Relaxed surfaces of CoCuGa2 (Fm-3m)

Miller indices refer to the conventional cell with roughly a = 5.9 Å. A slab's termination, or an adsorbate's site, needn't be the most stable one. Unless it was free, the lattice is the bulk crystal's, which may come from another functional.

A (110) slab (10 Co, 10 Cu and 20 Ga atoms), relaxed in r2SCAN:
40
Lattice="7.1384 0 0 -2.3802 6.7311 0 0 0 22.384" pbc="T T F"
Ga 2.361 0.86 6.858
Ga 0.018 2.506 6.858
Ga 4.74 4.226 6.858
Ga 2.397 5.871 6.858
Co 0 0 7.113
Cu 4.759 1.683 7.057
Co 2.379 3.366 7.113
Cu -0.001 5.048 7.057
Ga 5.943 0.846 9.091
Cu 1.19 1.683 9.11
Ga 3.574 2.519 9.091
Ga 1.184 4.212 9.091
Cu 3.569 5.048 9.11
Ga -1.185 5.885 9.091
Co 3.569 0 9.162
Co -1.19 3.366 9.162
Co 0 0 11.192
Ga 2.368 0.849 11.192
Cu 4.759 1.683 11.192
Ga 0.011 2.516 11.192
Co 2.379 3.366 11.192
Ga 4.747 4.215 11.192
Cu -0.001 5.048 11.192
Ga 2.39 5.882 11.192
Co 3.569 0 13.222
Co -1.19 3.366 13.222
Ga 5.943 0.846 13.293
Cu 1.19 1.683 13.274
Ga 3.574 2.519 13.293
Ga 1.184 4.212 13.293
Cu 3.569 5.048 13.274
Ga -1.185 5.885 13.293
Co 0 0 15.271
Cu 4.759 1.683 15.327
Co 2.379 3.366 15.271
Cu -0.001 5.048 15.327
Ga 2.361 0.86 15.526
Ga 0.018 2.506 15.526
Ga 4.74 4.226 15.526
Ga 2.397 5.871 15.526

A (111) slab (8 Co, 8 Cu and 16 Ga atoms, net moment 0.2 μB), relaxed in r2SCAN:
32
Lattice="4.122 0 0 0 7.1396 0 0 0 27.6" pbc="T T F"
Cu 2.061 6.209 7.471
Ga 0 0.33 7.673
Ga 2.061 3.805 7.832
Co 2.061 1.371 8.742
Co 0 5.1 8.77
Ga 0 2.662 9.045
Ga 2.061 6.098 9.856
Cu 0 0.371 10.199
Cu 2.061 3.601 10.442
Ga 0 4.897 11.231
Ga 2.061 1.257 11.255
Co 0 2.464 12.088
Co 2.061 5.925 12.368
Ga 0 0.055 12.776
Ga 2.061 3.575 12.965
Cu 2.061 1.144 13.816
Cu 0 4.84 13.789
Ga 0 2.408 14.602
Ga 2.061 5.928 14.839
Co 0 0.076 15.248
Co 2.061 3.508 15.451
Ga 0 4.688 16.339
Ga 2.061 1.077 16.38
Cu 0 2.346 17.139
Cu 2.061 5.555 17.404
Ga 0 6.982 17.743
Ga 2.061 3.265 18.586
Co 2.061 0.829 18.842
Co 0 4.554 18.849
Ga 0 2.113 19.759
Ga 2.061 5.602 19.925
Cu 0 6.852 20.128

A (331) slab (16 Co, 16 Cu and 32 Ga atoms), relaxed in r2SCAN:
64
Lattice="8.244 0 0 2.061 8.9828 0 0 0 24.838" pbc="T T F"
Ga 2.102 0.36 7.319
Ga 6.208 0.358 7.318
Cu 8.283 1.619 7.356
Co 6.213 7.954 7.817
Ga 4.139 6.624 7.869
Ga 8.287 6.613 7.865
Co 2.093 8.014 7.925
Cu 6.197 5.253 8.336
Ga 8.286 3.83 8.405
Cu 2.105 5.294 8.447
Ga 4.14 3.796 8.493
Ga 4.154 1.161 8.846
Co 6.278 2.436 8.974
Co 2.028 2.441 9.055
Ga 8.271 0.862 9.601
Cu 8.166 8.497 9.742
Cu 4.264 8.555 9.758
Ga 6.196 7.062 10.075
Ga 2.088 7.149 10.151
Co 8.283 5.637 10.42
Co 4.119 5.68 10.478
Ga 6.171 4.276 10.612
Ga 2.104 4.238 10.732
Cu 4.154 2.758 10.946
Cu 8.244 2.906 11.016
Ga 6.202 1.39 11.343
Ga 2.068 1.423 11.419
Co 4.152 0.016 11.742
Co 8.234 0.021 11.964
Ga 4.13 7.642 12.095
Ga 8.247 7.563 12.07
Cu 6.158 6.132 12.406
Cu 2.088 6.161 12.433
Ga 4.116 4.652 12.746
Ga 8.242 4.73 12.768
Co 6.195 3.289 12.875
Co 2.033 3.295 13.091
Ga 4.116 1.886 13.419
Ga 8.227 1.92 13.496
Cu 6.184 0.405 13.822
Cu 2.029 0.555 13.896
Ga 6.14 8.056 14.104
Ga 2.074 8.017 14.226
Co 4.126 6.613 14.363
Co 8.206 6.656 14.418
Ga 6.158 5.142 14.686
Ga 2.049 5.23 14.763
Cu 3.979 3.735 15.081
Cu 8.324 3.795 15.097
Ga 6.157 2.448 15.237
Co 4.154 0.868 15.783
Co 8.148 0.874 15.865
Ga 2.029 2.146 16.003
Ga 4.103 8.495 16.345
Cu 6.138 6.997 16.39
Ga 8.201 8.462 16.433
Cu 2.046 7.039 16.503
Co 6.15 4.28 16.912
Co 2.029 4.34 17.022
Ga 4.105 5.668 16.97
Ga 8.2 5.68 16.975
Cu 6.143 1.691 17.482
Ga 4.083 2.952 17.52
Ga 8.216 2.954 17.522

A (211) slab (18 Co, 18 Cu and 36 Ga atoms), relaxed in r2SCAN with the first 24 atoms held:
72
Lattice="4.122 0 0 0 20.19 0 0 0 23.6594" pbc="T T F"
Co 2.061 0 10.64
Ga 2.061 2.531 10.64
Cu 2.061 5.048 10.64
Ga 2.061 7.564 10.64
Co 2.061 10.095 10.64
Ga 2.061 12.626 10.64
Cu 2.061 15.143 10.64
Ga 2.061 17.659 10.64
Cu 0 1.683 11.83
Ga 0 4.199 11.83
Co 0 6.73 11.83
Ga 0 9.261 11.83
Cu 0 11.778 11.83
Ga 0 14.294 11.83
Co 0 16.825 11.83
Ga 0 19.356 11.83
Ga 2.061 0.834 13.02
Co 2.061 3.365 13.02
Ga 2.061 5.896 13.02
Cu 2.061 8.413 13.02
Ga 2.061 10.929 13.02
Co 2.061 13.46 13.02
Ga 2.061 15.991 13.02
Cu 2.061 18.508 13.02
Ga 0 2.515 6.938
Ga 0 12.61 6.938
Ga 0 7.561 6.992
Ga 0 17.656 6.992
Cu 0 5.121 7.229
Cu 0 15.216 7.229
Co 0 0.019 7.29
Co 0 10.114 7.29
Ga 2.061 9.102 7.897
Ga 2.061 19.197 7.897
Ga 2.061 4.106 8.021
Ga 2.061 14.201 8.021
Cu 2.061 1.542 8.194
Cu 2.061 11.637 8.194
Co 2.061 6.619 8.269
Co 2.061 16.714 8.269
Co 0 3.395 9.423
Co 0 13.49 9.423
Ga 0 0.883 9.502
Ga 0 5.938 9.502
Cu 0 8.464 9.459
Ga 0 10.978 9.502
Ga 0 16.033 9.502
Cu 0 18.559 9.459
Ga 0 2.482 14.158
Cu 0 4.996 14.2
Ga 0 7.522 14.157
Co 0 10.065 14.236
Ga 0 12.577 14.158
Cu 0 15.091 14.2
Ga 0 17.617 14.157
Co 0 20.16 14.236
Co 2.061 6.841 15.391
Co 2.061 16.936 15.391
Cu 2.061 1.823 15.465
Cu 2.061 11.918 15.465
Ga 2.061 9.354 15.638
Ga 2.061 19.449 15.638
Ga 2.061 4.358 15.763
Ga 2.061 14.453 15.763
Co 0 3.346 16.369
Cu 0 8.339 16.43
Co 0 13.441 16.369
Cu 0 18.434 16.43
Ga 0 0.85 16.721
Ga 0 5.899 16.667
Ga 0 10.946 16.721
Ga 0 15.994 16.667
